Relaxed structures from a DFT study of a free-standing 0.95 nm diameter [110] nanowire of PtAl (P213); 34 atoms per repeat

They can include metastable forms, forms that only their symmetry keeps from distorting, and reference structures, such as a clean host or a free molecule. Many lattices were held, and may come from another functional.

A wire (17 Al and 17 Pt atoms), relaxed in PBEsol:
34
Lattice="6.8977 0 0 0 20.2 0 0 -10.1 17.4937" pbc="T F F"
Al 5.613 5.044 4.786
Pt 3.34 6.049 4.812
Al 1.616 4.283 5.427
Pt 0.522 6.523 5.625
Al 5.02 7.659 5.681
Pt 3.963 3.415 5.768
Al 6.161 3.352 7.008
Pt 1.882 8.78 6.985
Pt 1.61 2.427 7.139
Al 2.816 6.611 7.103
Pt 5.242 5.663 7.379
Al 6.676 0.858 7.589
Pt 4.254 1.411 7.551
Al 0.049 7.452 7.894
Al 3.516 3.912 8.149
Pt 1.078 5.037 8.111
Pt 4.531 8.368 8.095
Al 2.368 8.57 9.378
Pt 6.892 9.289 9.373
Al 2.414 1.652 9.483
Pt 0.086 2.682 9.527
Pt 3.506 6.109 9.575
Al 5.921 5.065 9.711
Al 5.055 1.221 9.777
Al 1.809 4.507 10.459
Pt 0.81 6.826 10.45
Al 5.336 7.792 10.505
Pt 4.26 3.345 10.633
Pt 1.834 2.517 11.78
Al 6.418 3.363 12.01
Pt 5.245 5.745 12.019
Al 2.916 6.758 12.01
Pt 1.116 5.191 12.727
Al 3.385 4.225 12.873

A wire (17 Al and 17 Pt atoms), relaxed in r2SCAN:
34
Lattice="6.8977 0 0 0 20.2 0 0 -10.1 17.4937" pbc="T F F"
Al 5.594 5.047 4.787
Pt 3.336 6.07 4.788
Al 1.632 4.294 5.439
Pt 0.504 6.522 5.605
Al 5.024 7.641 5.682
Pt 3.968 3.393 5.75
Al 6.163 3.354 6.997
Pt 1.877 8.793 6.972
Pt 1.596 2.416 7.128
Al 2.821 6.627 7.084
Pt 5.245 5.652 7.399
Pt 4.255 1.382 7.55
Al 6.668 0.865 7.598
Al 0.046 7.477 7.882
Al 3.51 3.91 8.135
Pt 1.096 5.048 8.111
Pt 4.534 8.385 8.077
Al 2.363 8.565 9.358
Pt 6.893 9.297 9.397
Al 2.418 1.669 9.486
Pt 0.082 2.669 9.534
Pt 3.499 6.122 9.583
Al 5.922 5.059 9.723
Al 5.047 1.214 9.768
Al 1.809 4.504 10.474
Pt 0.809 6.826 10.457
Al 5.337 7.785 10.497
Pt 4.263 3.332 10.634
Pt 1.827 2.508 11.798
Al 6.422 3.378 12.009
Pt 5.241 5.747 12.038
Al 2.917 6.749 12.017
Pt 1.145 5.186 12.762
Al 3.396 4.213 12.875
